Relaxed surfaces of ThYSi2 (C2/c)

Miller indices refer to the conventional cell with roughly a = 8.0 Å, b = 8.6 Å, c = 10.8 Å, beta = 90.1°. A slab's termination, or an adsorbate's site, needn't be the most stable one. Unless it was free, the lattice is the bulk crystal's, which may come from another functional.

A (001) slab (8 Si, 4 Th and 4 Y atoms), relaxed in r2SCAN:
16
Lattice="5.8766 0 0 -0.4832 5.8567 0 0 0 24.0501" pbc="T T F"
Th 4.417 0.024 7.863
Y 1.258 2.954 7.982
Si 1.5 0.022 8.517
Si 4.173 2.957 8.517
Si -0.36 4.394 10.124
Si 2.815 1.474 10.167
Th 5.748 1.456 10.825
Y 2.588 4.414 10.823
Y 2.806 1.443 13.227
Th -0.355 4.401 13.225
Si 5.754 1.462 13.926
Si 2.579 4.382 13.883
Si 1.22 2.9 15.533
Si 3.893 5.834 15.533
Y 4.135 2.903 16.068
Th 0.977 5.833 16.187

A (110) slab (16 Si, 8 Th and 8 Y atoms), relaxed in r2SCAN with the first 16 atoms held:
32
Lattice="5.8766 0 0 -0.0196 10.7779 0 0 0 25.8747" pbc="T T F"
Y 1.708 1.193 10.745
Si 4.635 1.874 10.748
Si 1.705 8.915 10.738
Y 4.632 9.596 10.74
Si 0.12 3.489 12.196
Y 3.049 4.204 12.207
Th 0.108 6.566 12.208
Si 3.052 7.26 12.197
Th 4.407 1.174 13.67
Si 1.477 1.902 13.667
Si 4.38 8.876 13.675
Th 1.45 9.604 13.672
Si 2.805 3.517 15.145
Th 5.749 4.212 15.134
Y 2.808 6.574 15.135
Si 5.737 7.288 15.146
Th 4.792 1.156 7.892
Si 1.845 1.851 7.901
Si 4.766 8.869 7.914
Th 1.843 9.602 7.885
Si 3.275 3.464 9.205
Si 0.341 7.304 9.169
Th 0.364 4.199 9.293
Y 3.298 6.595 9.383
Y 1.191 1.209 16.531
Y 4.121 9.588 16.515
Si 4.13 1.93 16.746
Si 1.183 8.872 16.707
Y 2.63 4.243 17.897
Si 5.565 3.522 18.036
Th 5.554 6.571 18.032
Si 2.642 7.317 17.961

A (22-1) slab (32 Si, 16 Th and 16 Y atoms), relaxed in r2SCAN:
64
Lattice="5.8766 0 0 -0.5223 22.3261 0 0 0 25.1083" pbc="T T F"
Si 4.553 1.143 7.888
Si 2.953 6.671 7.888
Si 1.333 12.321 7.856
Si -0.252 17.952 7.857
Th 0.019 6.005 8.015
Th 4.281 11.6 8.003
Y 1.618 0.473 8.175
Y 2.699 17.242 8.166
Th 1.428 9.302 8.607
Th -0.173 14.916 8.612
Si 0.094 2.994 8.652
Si 4.348 8.564 8.681
Si 2.748 14.162 8.704
Si 1.191 19.752 8.69
Y 4.115 20.495 8.745
Y 3.021 3.722 8.759
Si -0.133 7.391 10.623
Si 4.143 12.938 10.625
Si 1.472 1.853 10.729
Si 2.551 18.563 10.725
Y 2.802 6.717 10.824
Y 1.194 12.278 10.805
Th 4.413 1.139 10.876
Th -0.391 17.86 10.858
Y 4.121 10.015 11.365
Y 2.525 15.599 11.4
Th 5.729 4.451 11.453
Th 0.941 21.203 11.473
Si 1.197 9.324 11.561
Si 5.478 14.878 11.576
Si 2.785 3.781 11.686
Si 3.879 20.501 11.692
Si 2.589 8.145 13.422
Si 0.973 13.751 13.416
Si 4.176 2.602 13.548
Si 5.25 19.374 13.532
Th 3.911 13.049 13.635
Y 1.253 1.911 13.744
Th 5.522 7.474 13.656
Y 2.326 18.652 13.708
Th 0.961 10.786 14.232
Y 2.572 5.209 14.284
Th 5.243 16.391 14.251
Y 3.657 21.973 14.303
Si 3.902 10.073 14.38
Si 2.3 15.688 14.383
Si 5.507 4.535 14.485
Si 0.708 21.314 14.484
Y 2.353 8.204 16.35
Si 1.026 3.362 16.428
Y 0.737 13.757 16.363
Si 3.66 14.5 16.419
Si 2.103 20.09 16.404
Th 3.946 2.624 16.501
Si 5.28 8.932 16.456
Th 5.025 19.336 16.496
Y 3.756 11.453 16.934
Y 2.152 17.01 16.943
Th 1.093 0.325 17.105
Th 5.355 5.921 17.094
Si 2.421 5.254 17.22
Si 0.821 10.782 17.221
Si 5.104 16.3 17.251
Si 3.519 21.931 17.252

A (221) slab (32 Si, 16 Th and 16 Y atoms), relaxed in r2SCAN:
64
Lattice="5.8766 0 0 0.444 22.3483 0 0 0 25.1121" pbc="T T F"
Si 0.473 15.635 7.842
Si 2.087 21.252 7.83
Si 3.193 4.426 7.888
Si 4.718 9.971 7.904
Th 0.27 5.156 8.015
Th 1.812 10.712 8.043
Y 5.012 21.924 8.135
Y 3.421 16.296 8.17
Th 0.56 18.612 8.635
Y 1.696 1.876 8.697
Si 4.64 2.617 8.68
Si 0.303 8.156 8.676
Th 4.836 12.995 8.674
Si 1.893 13.742 8.685
Si 3.487 19.383 8.682
Y 3.242 7.437 8.751
Si 0.11 3.791 10.631
Si 1.695 9.403 10.672
Si 3.274 14.91 10.711
Si 4.849 20.498 10.683
Y 3.038 4.467 10.835
Th 0.335 15.628 10.841
Th 1.914 21.234 10.819
Y 4.627 10.039 10.862
Th 4.389 1.143 11.429
Th 5.97 6.721 11.431
Y 1.664 12.306 11.426
Y 3.247 17.913 11.425
Si 1.457 1.864 11.614
Si 3.041 7.405 11.647
Si 4.602 12.975 11.645
Si 6.184 18.595 11.616
Si 2.816 2.996 13.465
Si 4.4 8.537 13.499
Si 5.994 14.155 13.496
Si 1.699 19.774 13.467
Th 5.764 3.681 13.681
Th 1.468 9.258 13.684
Y 3.054 14.837 13.688
Y 4.637 20.444 13.686
Y 1.23 0.362 14.25
Y 2.819 5.934 14.277
Th 4.387 11.516 14.293
Th 5.966 17.121 14.271
Si 4.162 0.998 14.44
Si 1.452 12.251 14.429
Si 3.027 17.839 14.401
Si 5.747 6.61 14.481
Si 5.554 2.245 16.436
Y 2.615 2.964 16.362
Si 1.217 7.785 16.432
Y 4.161 8.525 16.416
Si 2.814 13.366 16.43
Si 4.409 19.008 16.427
Th 1.465 19.754 16.438
Th 5.741 14.138 16.477
Y 2.88 16.453 16.943
Y 1.289 10.826 16.977
Th 5.587 5.245 17.098
Th 4.489 22.038 17.069
Si 1.139 0.43 17.208
Si 2.664 5.976 17.224
Si 4.214 11.498 17.282
Si 5.828 17.114 17.27

A (001) slab (8 Si, 4 Th and 4 Y atoms), relaxed in RPBE:
16
Lattice="5.9066 0 0 -0.4611 5.8886 0 0 0 24.0897" pbc="T T F"
Th -0.307 4.446 7.873
Y 2.881 1.524 7.971
Si -0.076 1.521 8.508
Si 2.65 4.447 8.508
Si 4.447 0.017 10.142
Si 1.267 2.958 10.177
Th 1.485 0.009 10.837
Y 4.229 2.97 10.837
Th 4.448 0.019 13.252
Y 1.243 2.947 13.252
Si 1.486 0.011 13.948
Si 4.204 2.959 13.912
Si 2.821 1.47 15.582
Si 5.548 4.396 15.582
Y 2.59 4.393 16.119
Th 5.779 1.471 16.217

A (001) slab with N added as an adsorbate (1 N, 8 Si, 4 Th and 4 Y atoms), relaxed in RPBE with the first 8 atoms held:
17
Lattice="5.9066 0 0 -0.4611 5.8886 0 0 0 24.0897" pbc="T T F"
Th -0.307 4.446 6.623
Y 2.881 1.524 6.721
Si -0.076 1.521 7.258
Si 2.65 4.447 7.258
Si 4.447 0.017 8.892
Si 1.267 2.958 8.927
Th 1.485 0.009 9.587
Y 4.229 2.97 9.587
Y 1.263 2.925 11.938
Th 4.436 0.016 11.998
Si 4.242 2.969 12.702
Si 1.017 5.867 12.729
Si 2.84 1.506 14.279
Si 5.422 4.542 14.335
Y 2.409 4.397 14.931
Th -0.099 1.682 15.081
N 0.362 3.767 15.725
